Relaxed point defects in ScSnS2Br (Pnma)

Each is one defect in a periodic cell, named by the atoms that it adds and removes. Nearby atoms may have rearranged, and its site needn't be the most stable one. Unless it was free, the lattice is the bulk crystal's, which may come from another functional.

Br in place of one Sn atom (Br13S24Sc12Sn11, charge -2, atomic moments summing to 0.7 μB), relaxed in r2SCAN+rVV10:
60
Lattice="8.9779 -3.8461 0 0 11.5383 0 0 3.8461 14.19" pbc="T T T"
S 5.912 0.963 0.083
S 5.9 4.785 0.068
S 5.917 8.621 0.132
Sc 1.259 0.952 0.695
Sc 1.23 4.795 0.699
Sc 1.256 8.624 0.67
S 8.807 -0.988 1.494
S 8.794 2.881 1.467
S 8.846 6.7 1.483
Sn 4.796 -0.984 1.811
Sn 4.77 2.867 1.783
Sn 4.749 6.697 1.83
Br 2.713 0.948 2.95
Br 2.714 8.651 2.946
Br 2.663 4.781 2.969
Br 7.018 8.545 3.894
Br 7.275 0.992 4.082
Br 7.286 4.847 4.06
Sn 0.137 10.632 5.271
Sn 0.581 2.886 5.383
Sn 0.338 6.694 5.361
S 4.359 2.869 5.639
S 4.262 6.673 5.574
S 4.3 10.645 5.568
Sc 5.709 8.642 6.223
Sc 5.813 4.824 6.344
Sc 5.864 0.957 6.369
S 7.459 -1.128 6.854
S 1.483 8.696 7.003
S 7.507 2.982 7.143
S 1.469 4.786 7.058
S 7.456 6.74 7.178
S 1.49 12.683 7.226
Sc 3.239 10.625 7.823
Sc 3.359 2.863 7.928
Sc 3.265 6.758 7.862
S 4.698 8.702 8.514
S 4.778 0.908 8.587
S 4.726 4.863 8.596
Sn 8.672 4.777 8.903
Sn 8.508 9.377 9.019
Br 8.684 0.576 9.389
Br 1.851 10.598 10.107
Br 1.997 6.83 10.181
Br 2.392 2.786 10.442
Br 6.165 2.861 11.248
Br 6.236 6.76 11.172
Br 6.183 10.528 11.245
Sn 4.129 4.796 12.213
Sn 4.102 8.647 12.242
Sn 4.104 12.487 12.25
S 0.091 4.793 12.707
S 0.076 8.632 12.679
S 0.093 12.498 12.669
Sc 7.653 2.857 13.496
Sc 7.648 6.718 13.454
Sc 7.656 10.561 13.498
S 3.022 2.867 14.044
S 2.974 6.736 14.073
S 2.961 10.529 14.088

S in place of one Br atom (Br11S25Sc12Sn12, charge -1), loosely relaxed in r2SCAN+rVV10:
60
Lattice="8.9779 -3.8461 0 0 11.5383 0 0 3.8461 14.19" pbc="T T T"
S 5.992 4.889 0.042
S 5.993 8.576 0.032
S 5.924 0.959 0.177
Sc 1.266 4.815 0.719
Sc 1.262 8.651 0.704
Sc 1.336 0.957 0.753
S 8.87 -0.976 1.529
S 8.833 2.888 1.523
S 8.837 6.736 1.464
Sn 4.942 6.729 1.741
Sn 4.506 -0.849 2.094
Sn 4.517 2.767 2.089
S 2.843 0.963 2.816
Br 2.627 4.823 3.044
Br 2.608 8.648 3.039
Br 7.215 0.958 4.095
Br 7.255 4.818 4.111
Br 7.236 8.659 4.107
Sn 0.331 2.874 5.198
Sn 0.31 6.731 5.206
Sn 0.327 10.597 5.181
S 4.361 2.886 5.575
S 4.367 6.732 5.583
S 4.362 10.578 5.574
Sc 5.78 0.965 6.37
Sc 5.782 4.815 6.368
Sc 5.78 8.653 6.37
S 1.46 4.809 6.986
S 1.459 8.656 6.971
S 1.463 12.508 6.988
S 7.539 -0.958 7.175
S 7.524 2.885 7.171
S 7.54 6.733 7.16
Sc 3.21 2.892 7.786
Sc 3.219 6.728 7.786
Sc 3.213 10.581 7.783
S 4.625 0.969 8.569
S 4.635 4.808 8.575
S 4.627 8.66 8.57
Sn 8.676 4.812 8.929
Sn 8.669 8.656 8.949
Sn 8.678 0.965 8.961
Br 1.752 10.565 10.041
Br 1.747 2.885 10.054
Br 1.766 6.748 10.051
Br 6.378 10.578 11.076
Br 6.24 2.889 11.235
Br 6.233 6.728 11.228
Sn 4.199 4.811 12.439
Sn 4.211 8.675 12.373
Sn 4.209 12.491 12.363
S 0.177 4.86 12.689
S 0.092 8.658 12.719
S 0.153 12.447 12.679
Sc 7.745 10.59 13.391
Sc 7.678 2.868 13.541
Sc 7.65 6.723 13.535
S 3.035 2.822 14.076
S 3.036 6.798 14.081
S 3.032 10.579 14.137

S in place of one Sc atom (Br12S25Sc11Sn12, charge +1), loosely relaxed in r2SCAN+rVV10:
60
Lattice="8.9779 -3.8461 0 0 11.5383 0 0 3.8461 14.19" pbc="T T T"
S 5.993 8.568 0.03
S 5.899 0.931 0.204
S 6.026 4.903 0.161
S 0.837 0.981 0.61
Sc 1.359 4.848 0.659
Sc 1.345 8.611 0.683
S 8.854 6.994 1.435
S 8.862 -1.216 1.483
S 8.873 2.862 1.511
Sn 4.817 6.767 1.879
Sn 4.627 -0.983 1.965
Sn 4.674 2.878 2.034
Br 2.851 0.96 2.946
Br 2.653 4.79 3.008
Br 2.588 8.681 3.038
Br 7.247 0.916 4.024
Br 7.271 4.858 4.035
Br 7.227 8.653 4.124
Sn 0.347 6.735 5.2
Sn 0.37 2.859 5.286
Sn 0.371 10.602 5.301
S 4.364 2.896 5.563
S 4.355 6.743 5.583
S 4.359 10.562 5.586
Sc 5.782 0.962 6.318
Sc 5.791 4.829 6.328
Sc 5.784 8.648 6.378
S 1.492 4.814 6.975
S 1.474 8.645 6.999
S 1.482 12.508 7.032
S 7.535 2.885 7.111
S 7.55 -0.945 7.187
S 7.545 6.722 7.188
Sc 3.252 2.891 7.806
Sc 3.246 6.727 7.825
Sc 3.246 10.575 7.819
S 4.677 0.967 8.554
S 4.682 4.807 8.561
S 4.661 8.656 8.597
Sn 8.651 0.992 8.848
Sn 8.674 4.797 8.92
Sn 8.687 8.652 8.988
Br 1.762 2.893 10.084
Br 1.823 6.748 10.116
Br 1.745 10.552 10.072
Br 6.499 10.623 11.038
Br 6.195 2.885 11.221
Br 6.174 6.723 11.289
Sn 4.253 8.649 12.349
Sn 4.17 12.492 12.322
Sn 4.022 4.821 12.498
S 0.064 8.621 12.737
S 0.135 12.457 12.711
S 0.222 4.861 12.797
Sc 7.621 10.503 13.353
Sc 7.512 2.957 13.465
Sc 7.651 6.727 13.54
S 3.056 2.716 14.036
S 3.118 6.893 14.059
S 3.012 10.585 14.158

S in place of one Sc atom (Br12S25Sc11Sn12, charge -1), loosely relaxed in r2SCAN+rVV10:
60
Lattice="8.9779 -3.8461 0 0 11.5383 0 0 3.8461 14.19" pbc="T T T"
S 6.098 8.449 0.002
S 5.902 0.943 0.21
S 0.543 0.757 0.545
Sc 1.395 8.57 0.601
Sc 1.281 4.868 0.872
S 8.765 6.668 1.341
S 8.822 3.034 1.497
Sn 4.972 6.686 1.763
Sn 4.691 -0.976 1.917
S 8.728 -0.519 1.858
Sn 4.756 2.846 1.898
Br 2.935 0.941 2.879
Br 2.65 8.674 2.985
Br 2.733 4.87 3.111
Br 7.23 4.879 4.102
Br 7.22 8.667 4.102
Br 7.135 1.081 4.166
Sn 0.18 2.963 4.902
Sn 0.357 6.801 5.233
Sn 0.39 10.627 5.313
S 4.363 2.918 5.589
S 4.351 6.783 5.612
S 4.339 10.594 5.624
Sc 5.74 0.99 6.421
Sc 5.763 4.853 6.366
Sc 5.764 8.689 6.414
S 1.47 4.864 6.933
S 1.44 8.678 7.029
S 1.475 12.519 6.971
S 7.544 -0.92 7.124
S 7.521 2.936 7.159
S 7.53 6.744 7.187
Sc 3.18 2.927 7.758
Sc 3.211 6.735 7.829
Sc 3.201 10.616 7.838
S 4.604 1.018 8.615
S 4.63 4.816 8.587
S 4.619 8.677 8.601
Sn 8.639 0.986 8.819
Sn 8.691 8.687 8.935
Sn 8.634 4.817 8.985
Br 1.74 2.898 10.029
Br 1.758 6.757 10.099
Br 1.727 10.554 10.074
Br 6.521 10.559 10.916
Br 6.23 6.687 11.239
Br 6.317 2.876 11.441
Sn 4.317 12.495 12.298
Sn 4.052 8.595 12.431
Sn 4.044 4.788 12.54
S 0.205 12.366 12.6
S 0.333 4.687 12.66
S 0.142 8.54 12.83
Sc 7.687 10.406 13.212
Sc 7.7 6.645 13.473
Sc 7.847 2.719 13.839
S 3.162 2.665 13.991
S 3.046 6.86 14.119
S 3.08 10.545 14.148
S 6.012 8.687 14.187

S in place of one Sc atom (Br12S25Sc11Sn12, charge -3), relaxed in r2SCAN+rVV10:
60
Lattice="8.9779 -3.8461 0 0 11.5383 0 0 3.8461 14.19" pbc="T T T"
S 3.195 -1.224 0.022
S 6.132 8.517 0.021
S 5.797 1.094 0.239
S 3.033 6.708 0.254
Sc 1.104 4.805 0.928
Sc 1.21 8.602 0.876
S 8.646 -0.899 1.528
S 8.641 2.934 1.546
S 8.596 6.63 1.501
Sn 4.742 3.037 1.878
Sn 6.039 6.588 1.855
Sn 4.886 -0.909 1.981
Br 2.999 1.006 2.78
Br 2.488 8.752 3.206
Br 2.396 4.758 3.264
Br 7.227 0.947 4.179
Br 7.31 4.758 4.235
Br 7.203 8.648 4.154
Sn 0.368 2.877 5.226
Sn 0.398 6.677 5.235
Sn 0.412 10.559 5.281
S 4.392 2.85 5.609
S 4.402 6.703 5.59
S 4.373 10.582 5.628
Sc 5.789 4.773 6.429
Sc 5.772 8.649 6.41
Sc 5.81 0.949 6.457
S 1.467 4.775 6.983
S 1.451 8.647 7.006
S 1.476 12.482 7.03
S 7.533 -1.01 7.204
S 7.524 2.877 7.199
S 7.535 6.696 7.223
Sc 3.198 2.861 7.775
Sc 3.235 6.701 7.772
Sc 3.211 10.578 7.825
S 4.612 0.96 8.631
S 4.607 4.78 8.601
S 4.613 8.638 8.591
Sn 8.614 4.792 8.988
Sn 8.624 0.92 9.115
Sn 8.552 8.631 9.051
Br 1.708 2.891 10.04
Br 1.855 6.748 10.042
Br 1.704 10.537 10.043
Br 6.676 10.495 10.86
Br 6.484 6.705 11.063
Br 5.971 2.96 11.354
S 8.678 1.42 12.063
Sn 3.762 4.846 12.585
Sn 3.852 8.875 12.599
Sn 4.05 12.298 12.642
S 0.364 12.444 12.706
S 0.15 8.693 12.771
S 1.16 4.345 13.165
Sc 8.008 10.716 13.221
Sc 7.737 6.823 13.392
Sc 7.547 3.096 13.606
S 6.073 8.766 13.984
S 3.003 7.029 14.184

S in place of one Sc atom (Br12S25Sc11Sn12, charge -5), relaxed in r2SCAN+rVV10:
60
Lattice="8.9779 -3.8461 0 0 11.5383 0 0 3.8461 14.19" pbc="T T T"
S 3.037 6.716 0.023
Sc 1.221 4.832 0.723
Sc 1.327 8.495 0.707
S 2.698 0.995 1.077
S 8.812 -0.848 1.474
S 8.738 2.878 1.496
S 8.922 6.63 1.477
Sn 4.527 -0.721 1.565
Sn 4.473 2.753 1.573
Sn 5 6.728 1.706
Br 2.638 4.735 3.014
Br 2.605 8.674 3.073
Br 6.717 4.667 3.857
Br 2.021 0.791 3.983
Sn 0.185 10.362 4.047
Br 7.174 8.65 4.055
Br 7.179 0.949 4.212
Sn 0.371 2.813 5.419
Sn 0.398 6.682 5.405
S 4.313 6.782 5.604
S 4.31 2.813 5.652
S 4.411 10.569 5.656
Sc 5.729 4.833 6.324
Sc 5.801 8.638 6.447
Sc 5.809 0.942 6.497
S 1.488 8.611 7.048
S 7.452 2.989 7.142
S 1.46 4.891 7.064
S 7.492 6.678 7.119
S 1.445 12.577 7.187
S 7.469 -1.045 7.3
Sc 3.18 2.913 7.826
Sc 3.185 6.72 7.818
Sc 3.149 10.587 7.795
S 4.631 4.81 8.585
S 4.613 8.684 8.616
S 4.583 0.966 8.655
Sn 8.521 4.854 8.76
Sn 8.523 8.602 8.902
Sn 8.75 1.149 10.088
Br 1.811 10.56 10.105
Br 1.765 2.896 10.172
Br 2.002 6.879 10.218
Br 6.919 10.603 10.903
Br 6.3 2.827 11.175
Br 6.141 6.818 11.206
Sn 4.384 8.918 12.131
Sn 4.386 12.234 12.215
S 0.299 4.946 12.607
Sn 3.129 4.852 12.722
S 0.077 8.714 12.655
S 0.194 12.391 12.683
Sc 7.949 10.583 13.435
Sc 7.619 6.709 13.472
Sc 7.695 2.979 13.584
S 3.109 7.357 13.652
S 3.136 13.83 13.718
S 5.892 4.811 14.119
S 6.087 8.869 14.135
S 6.159 12.344 14.128

S in place of one Sc atom (Br12S25Sc11Sn12, charge -2, atomic moments summing to 0.7 μB), loosely relaxed in r2SCAN+rVV10:
60
Lattice="8.9779 -3.8461 0 0 11.5383 0 0 3.8461 14.19" pbc="T T T"
S 3.14 -1.26 0.029
S 6.126 8.517 0.01
S 3.018 6.713 0.245
S 5.78 1.067 0.301
Sc 1.209 8.569 0.813
Sc 1.14 4.841 0.855
S 8.641 6.666 1.444
S 8.729 -0.897 1.526
S 8.645 2.921 1.553
Sn 4.652 3.04 1.933
Sn 6.073 6.666 1.89
Sn 4.641 -1.016 2.126
Br 2.868 1 2.796
Br 2.421 4.776 3.228
Br 2.479 8.739 3.194
Br 7.275 0.946 4.163
Br 7.33 4.761 4.209
Br 7.262 8.689 4.156
Sn 0.412 2.901 5.159
Sn 0.414 6.701 5.209
Sn 0.417 10.582 5.276
S 4.406 2.863 5.596
S 4.417 6.715 5.588
S 4.405 10.575 5.604
Sc 5.821 0.956 6.416
Sc 5.81 4.792 6.415
Sc 5.808 8.637 6.408
S 1.499 4.786 6.978
S 1.479 8.656 7.004
S 1.512 12.489 7.024
S 7.591 -0.98 7.192
S 7.563 2.875 7.189
S 7.555 6.705 7.201
Sc 3.242 2.862 7.79
Sc 3.261 6.719 7.787
Sc 3.249 10.582 7.815
S 4.663 0.962 8.609
S 4.641 4.79 8.592
S 4.651 8.645 8.579
Sn 8.636 0.921 8.935
Sn 8.699 4.792 8.986
Sn 8.658 8.651 9.01
Br 1.736 2.88 10.052
Br 1.859 6.76 10.055
Br 1.772 10.537 10.051
Br 6.62 10.454 10.848
Br 6.092 6.689 11.286
Br 5.935 2.98 11.401
S 8.643 1.379 12.085
Sn 3.951 8.868 12.57
Sn 4.043 12.283 12.633
Sn 3.91 4.828 12.651
S 0.055 8.695 12.749
S 0.29 12.396 12.663
S 1.067 4.378 13.243
Sc 7.928 10.637 13.161
Sc 7.656 6.802 13.443
Sc 7.511 3.092 13.682
S 3.021 7.027 14.132
S 6.065 8.788 14.089

S in place of one Sc atom (Br12S25Sc11Sn12, charge -4, atomic moments summing to 0.7 μB), relaxed in r2SCAN+rVV10:
60
Lattice="8.9779 -3.8461 0 0 11.5383 0 0 3.8461 14.19" pbc="T T T"
Sc 1.22 4.822 0.733
Sc 1.326 8.505 0.717
S 2.75 0.984 1.347
S 8.821 -0.866 1.475
S 8.745 2.877 1.503
S 8.938 6.647 1.483
Sn 4.634 -0.771 1.629
Sn 4.595 2.765 1.654
Sn 4.938 6.725 1.727
Br 2.677 4.75 2.997
Br 2.615 8.676 3.064
Br 2.06 0.843 3.887
Br 6.759 4.705 3.851
Br 7.16 8.652 4.028
Sn 0.097 10.368 4.05
Br 7.146 0.961 4.168
Sn 0.319 2.918 5.408
Sn 0.423 6.708 5.413
S 4.323 2.832 5.622
S 4.306 6.774 5.595
S 4.397 10.575 5.631
Sc 5.73 4.834 6.326
Sc 5.783 8.642 6.419
Sc 5.805 0.953 6.473
S 7.455 2.988 7.129
S 1.45 4.889 7.073
S 7.496 6.682 7.095
S 1.485 8.596 7.06
S 1.455 12.572 7.073
S 7.461 -1.026 7.271
Sc 3.178 2.91 7.788
Sc 3.202 6.722 7.819
Sc 3.152 10.586 7.781
S 4.577 0.971 8.631
S 4.633 4.799 8.58
S 4.624 8.688 8.602
Sn 8.504 4.857 8.761
Sn 8.545 8.591 8.83
Sn 8.735 1.116 10.082
Br 1.793 10.57 10.076
Br 1.778 2.873 10.155
Br 2.011 6.865 10.236
Br 6.887 10.59 10.921
Br 6.301 2.83 11.185
Br 6.135 6.794 11.224
Sn 4.352 8.85 12.176
Sn 4.362 12.281 12.231
Sn 3.088 4.839 12.582
S 0.311 4.921 12.623
S 0.077 8.701 12.668
S 0.196 12.403 12.69
Sc 7.921 10.57 13.447
Sc 7.632 6.717 13.476
Sc 7.692 2.969 13.587
S 3.118 7.242 13.744
S 3.143 13.915 13.782
S 5.849 4.802 14.144
S 6.144 12.349 14.136
S 6.073 8.846 14.165
S 3.03 10.564 14.171

S in place of one Sn atom (Br12S25Sc12Sn11, charge +2), loosely relaxed in r2SCAN+rVV10:
60
Lattice="8.9779 -3.8461 0 0 11.5383 0 0 3.8461 14.19" pbc="T T T"
S 5.893 0.968 0.125
S 5.899 4.781 0.083
S 5.867 8.65 0.148
Sc 1.258 0.892 0.726
Sc 1.27 4.862 0.681
Sc 1.231 8.65 0.748
S 8.784 2.876 1.491
S 8.772 6.71 1.519
S 8.805 -0.964 1.564
Sn 4.813 2.882 1.812
Sn 4.813 6.73 1.794
Sn 4.75 -0.985 1.883
Br 2.719 8.642 3.019
Br 2.614 0.936 3.081
Br 2.532 4.82 3.071
Br 7.299 1.046 4.137
Sn 0.395 2.925 4.104
Br 7.249 4.822 4.16
Br 7.192 8.677 4.152
Sn 0.245 6.992 5.236
Sn 0.358 10.74 5.422
S 4.388 2.874 5.643
S 4.251 6.655 5.632
S 4.545 10.589 5.678
Sc 5.837 1.041 6.449
Sc 5.698 8.459 6.366
Sc 5.769 4.826 6.454
S 1.557 4.847 6.718
S 1.479 8.689 7.057
S 1.537 12.476 7.119
S 7.549 2.975 7.217
S 7.491 6.788 7.249
S 7.824 -0.725 7.331
Sc 3.292 10.596 7.846
Sc 3.26 2.776 7.878
Sc 3.199 6.772 7.947
S 0.031 4.55 8.003
S 4.576 4.79 8.632
S 4.682 8.639 8.618
S 4.716 0.958 8.654
Sn 8.72 4.675 9.087
Sn 8.924 8.619 9.2
Br 1.784 2.901 10.125
Br 1.656 6.638 10.064
Br 1.854 10.55 10.173
Br 6.208 6.709 11.2
Br 6.163 2.875 11.263
Br 6.145 10.593 11.256
Sn 4.167 8.627 12.285
Sn 4.105 12.504 12.325
Sn 4.113 4.823 12.356
S 0.077 4.828 12.744
S 0.078 8.615 12.704
S 0.105 12.503 12.695
Sc 7.615 2.878 13.469
Sc 7.651 6.726 13.463
Sc 7.66 10.568 13.484
S 2.989 2.886 14.138
S 3 10.565 14.106
S 2.97 6.721 14.155

S in place of one Sn atom (Br12S25Sc12Sn11, charge +1, atomic moments summing to 0.7 μB), loosely relaxed in r2SCAN+rVV10:
60
Lattice="8.9779 -3.8461 0 0 11.5383 0 0 3.8461 14.19" pbc="T T T"
S 5.892 0.976 0.123
S 5.903 4.785 0.094
S 5.881 8.65 0.155
Sc 1.266 0.901 0.717
Sc 1.273 4.859 0.691
Sc 1.241 8.65 0.726
S 8.799 2.887 1.502
S 8.795 6.714 1.516
S 8.809 -0.966 1.57
Sn 4.795 2.885 1.831
Sn 4.794 6.735 1.805
Sn 4.749 -0.983 1.869
Br 2.73 8.664 2.993
Br 2.621 0.944 3.069
Br 2.551 4.815 3.069
Br 7.231 1.057 4.082
Br 7.176 4.892 4.097
Br 7.167 8.691 4.146
Sn 0.296 2.945 4.161
Sn 0.23 6.992 5.189
Sn 0.36 10.718 5.438
S 4.368 2.889 5.637
S 4.253 6.698 5.64
S 4.544 10.599 5.696
Sc 5.774 4.822 6.419
Sc 5.706 8.485 6.409
Sc 5.845 1.072 6.465
S 1.552 4.801 6.755
S 7.525 3.025 7.147
S 1.481 8.695 7.069
S 1.543 12.488 7.126
S 7.753 -0.708 7.227
S 7.504 6.799 7.27
Sc 3.252 2.823 7.881
Sc 3.191 6.749 7.937
Sc 3.292 10.605 7.86
S 0.09 4.361 8.111
S 4.612 4.808 8.631
S 4.664 8.633 8.639
S 4.718 0.973 8.653
Sn 8.666 4.625 9.01
Sn 8.943 8.613 9.197
Br 1.658 6.61 10.068
Br 1.835 10.525 10.18
Br 1.975 2.803 10.259
Br 6.234 6.72 11.21
Br 6.182 10.58 11.245
Br 6.155 2.872 11.271
Sn 4.12 4.831 12.325
Sn 4.179 8.636 12.283
Sn 4.12 12.503 12.289
S 0.073 4.83 12.741
S 0.075 8.614 12.718
S 0.094 12.498 12.699
Sc 7.615 2.878 13.489
Sc 7.652 6.721 13.483
Sc 7.662 10.57 13.495
S 2.994 2.89 14.108
S 2.99 10.554 14.102
S 2.97 6.728 14.15

Sc in place of one Br atom (Br11S24Sc13Sn12, charge +2), loosely relaxed in r2SCAN+rVV10:
60
Lattice="8.9779 -3.8461 0 0 11.5383 0 0 3.8461 14.19" pbc="T T T"
S 5.978 4.888 0.098
S 5.971 8.579 0.111
S 5.93 0.965 0.22
Sc 1.33 1.01 0.565
Sc 1.304 8.598 0.723
Sc 1.271 4.811 0.779
S 8.871 6.78 1.51
S 8.906 -1.037 1.586
S 8.856 2.892 1.569
Sn 4.894 6.708 1.774
Sn 4.516 -0.666 2.003
Sn 4.544 2.616 2.082
Br 2.577 4.693 3.139
Br 2.527 8.792 3.142
Br 7.125 4.788 3.934
Br 6.987 8.744 3.885
Br 7.272 0.956 4.115
Sn 0.066 10.656 4.075
Sc 2.914 0.948 4.825
Sn 0.135 2.949 4.897
Sn 0.544 6.839 5.273
S 4.399 2.775 5.532
S 4.338 6.702 5.542
S 4.383 10.68 5.552
Sc 5.808 8.536 6.325
Sc 5.854 4.904 6.376
Sc 5.967 0.971 6.568
S 1.508 4.766 6.926
S 7.603 6.754 6.93
S 1.631 12.483 6.938
S 7.568 -1.051 7.035
S 1.574 8.637 6.995
S 7.571 2.946 7.094
Sc 3.23 6.727 7.792
Sc 3.237 2.876 7.878
Sc 3.234 10.546 7.892
S 4.694 4.786 8.546
S 4.726 8.641 8.54
S 4.69 0.951 8.654
Sn 8.51 8.544 8.752
Sn 8.744 4.822 8.856
Sn 8.866 0.945 8.998
Br 1.748 2.858 10.065
Br 1.764 6.708 10.076
Br 1.772 10.589 10.078
Br 6.28 10.573 11.122
Br 6.235 2.893 11.286
Br 6.238 6.735 11.272
Sn 4.247 4.817 12.38
Sn 4.213 8.675 12.389
Sn 4.243 12.493 12.377
S 0.11 4.837 12.678
S 0.146 12.491 12.734
S 0.093 8.636 12.778
Sc 7.634 10.556 13.398
Sc 7.646 2.884 13.593
Sc 7.684 6.741 13.57
S 2.994 2.895 14.133
S 3.048 6.742 14.177
S 3.005 10.563 14.167

Sc in place of one Br atom (Br11S24Sc13Sn12, charge +4), loosely relaxed in r2SCAN+rVV10:
60
Lattice="8.9779 -3.8461 0 0 11.5383 0 0 3.8461 14.19" pbc="T T T"
S 5.967 4.718 0.059
S 5.93 8.72 0.086
Sc 1.245 0.972 0.404
Sc 1.295 4.771 0.728
Sc 1.36 8.652 0.683
S 8.861 -1.042 1.419
S 8.876 2.918 1.42
S 8.965 6.765 1.462
Sn 4.988 -0.939 1.632
Sn 5.064 2.869 1.692
Sn 4.694 6.701 1.961
Br 2.825 8.738 2.894
Br 2.753 4.739 2.975
Br 7.251 4.827 4.036
Br 7.033 8.698 3.995
Br 7.306 0.944 4.085
Sc 2.717 0.997 4.977
Sn 0.051 2.902 5.19
Sn 0.413 6.714 5.201
Sn 0.091 10.504 5.215
S 4.293 2.78 5.464
S 4.288 6.738 5.509
S 4.234 10.702 5.484
Sc 5.76 4.894 6.321
Sc 5.75 8.607 6.353
Sc 5.88 0.957 6.472
S 1.42 4.739 6.922
S 1.405 8.729 6.927
S 1.529 12.511 7.044
S 7.427 -0.997 7.13
S 7.505 2.898 7.093
S 7.427 6.734 7.115
Sc 3.147 6.737 7.732
Sc 3.208 2.883 7.871
Sc 3.171 10.591 7.874
S 4.623 4.826 8.505
S 4.571 8.658 8.537
S 4.66 0.954 8.621
Sn 8.673 0.945 8.904
Sn 8.588 4.8 8.883
Br 1.683 6.726 9.976
Br 1.867 2.936 10.141
Sn 8.612 8.672 10.05
Br 1.737 10.58 10.128
Br 6.507 6.758 11.004
Br 6.212 2.891 11.137
Br 6.198 10.545 11.255
Sn 4.184 4.837 12.209
Sn 4.19 12.534 12.234
Sn 4.059 8.629 12.372
S 0.036 4.749 12.524
S 0.264 8.626 12.641
S 0.141 12.574 12.616
Sc 7.739 2.92 13.352
Sc 7.782 6.664 13.374
Sc 7.621 10.597 13.552
S 3.077 2.976 13.976
S 6.033 4.843 14.1
S 3.062 10.538 14.059
S 3.075 6.655 14.175

Sc in place of one Br atom (Br11S24Sc13Sn12, charge -2), loosely relaxed in r2SCAN+rVV10:
60
Lattice="8.9779 -3.8461 0 0 11.5383 0 0 3.8461 14.19" pbc="T T T"
S 3.049 -0.918 0.026
S 3.013 2.859 0.023
S 6.024 8.613 0.034
S 5.982 0.907 0.108
S 6.001 4.91 0.15
Sc 1.344 4.924 0.682
Sc 1.326 8.646 0.74
Sc 1.369 0.979 0.806
S 8.857 -0.891 1.543
S 8.868 2.915 1.552
S 8.842 6.753 1.559
Sn 4.894 6.785 1.861
Sn 4.699 -0.569 2.085
Sn 4 2.458 2.439
Br 2.671 5.22 3.029
Br 2.625 8.78 3.079
Sn 0.892 2.634 3.796
Br 6.922 8.661 3.9
Br 6.902 4.672 3.974
Br 7.146 0.974 4.147
Sn 0.173 10.925 4.152
Sc 2.854 0.871 4.766
Sn 0.309 6.653 5.242
S 4.335 2.743 5.609
S 4.32 6.732 5.6
S 4.37 10.584 5.577
Sc 5.786 4.869 6.344
Sc 5.821 8.569 6.402
Sc 5.935 0.881 6.518
S 1.515 4.818 6.99
S 7.536 6.724 6.98
S 1.552 8.609 6.984
S 1.619 12.42 6.993
S 7.54 -1.062 7.136
S 7.509 2.898 7.181
Sc 3.172 6.695 7.827
Sc 3.184 2.841 7.865
Sc 3.201 10.531 7.901
S 4.654 4.755 8.559
S 4.672 8.613 8.595
S 4.669 0.934 8.651
Sn 8.479 8.588 8.668
Sn 8.777 4.845 8.825
Sn 8.772 0.884 8.89
Br 1.749 2.849 10.094
Br 1.758 6.729 10.137
Br 1.877 10.532 10.166
Br 6.37 2.883 11.143
Br 6.321 10.539 11.139
Br 6.256 6.739 11.267
Sn 4.321 8.66 12.41
Sn 4.275 12.559 12.368
Sn 4.152 4.8 12.488
S 0.212 4.838 12.782
S 0.112 8.688 12.76
S 0.143 12.501 12.766
Sc 7.686 10.609 13.441
Sc 7.656 2.874 13.465
Sc 7.625 6.757 13.604
S 3.057 10.655 14.097

Sc in place of one Br atom (Br11S24Sc13Sn12, charge +3, atomic moments summing to 0.5 μB), loosely relaxed in r2SCAN+rVV10:
60
Lattice="8.9779 -3.8461 0 0 11.5383 0 0 3.8461 14.19" pbc="T T T"
S 5.957 0.973 0.013
S 5.956 4.797 0.101
S 5.935 8.688 0.127
Sc 1.271 0.978 0.498
Sc 1.283 4.799 0.71
Sc 1.346 8.645 0.714
S 8.89 -1.021 1.472
S 8.877 2.921 1.472
S 8.942 6.758 1.476
Sn 4.761 -0.815 1.779
Sn 4.694 2.688 1.849
Sn 4.8 6.693 1.882
Br 2.772 8.738 2.94
Br 2.729 4.73 2.978
Br 7.148 4.786 3.992
Br 7.095 8.676 4.016
Br 7.248 0.974 4.062
Sc 2.95 0.959 4.71
Sn 0.089 2.932 5.108
Sn 0.05 10.495 5.062
Sn 0.41 6.735 5.194
S 4.372 2.784 5.44
S 4.338 6.763 5.529
S 4.36 10.666 5.47
Sc 5.784 4.898 6.328
Sc 5.825 8.595 6.406
Sc 5.947 0.952 6.492
S 1.593 12.481 6.739
S 1.453 4.783 6.903
S 1.45 8.692 6.918
S 7.507 -0.984 7.131
S 7.527 2.919 7.09
S 7.484 6.708 7.092
Sc 3.179 6.747 7.741
Sc 3.182 2.867 7.767
Sc 3.166 10.592 7.788
S 4.608 4.781 8.498
S 4.591 8.687 8.545
S 4.62 0.961 8.585
Sn 8.727 0.959 8.909
Sn 8.668 4.829 8.881
Br 1.783 2.885 10.042
Br 1.745 6.736 10.014
Sn 8.526 8.657 10.105
Br 1.748 10.603 10.065
Br 6.384 6.729 11.106
Br 6.223 2.882 11.184
Br 6.321 10.594 11.161
Sn 4.191 4.803 12.23
Sn 4.22 12.51 12.321
Sn 4.141 8.669 12.389
S 0.077 4.789 12.594
S 0.113 12.529 12.638
S 0.157 8.664 12.68
Sc 7.702 2.904 13.443
Sc 7.681 6.685 13.498
Sc 7.615 10.615 13.544
S 3.043 2.927 13.991
S 3.03 6.71 14.066
S 3.04 10.558 14.092
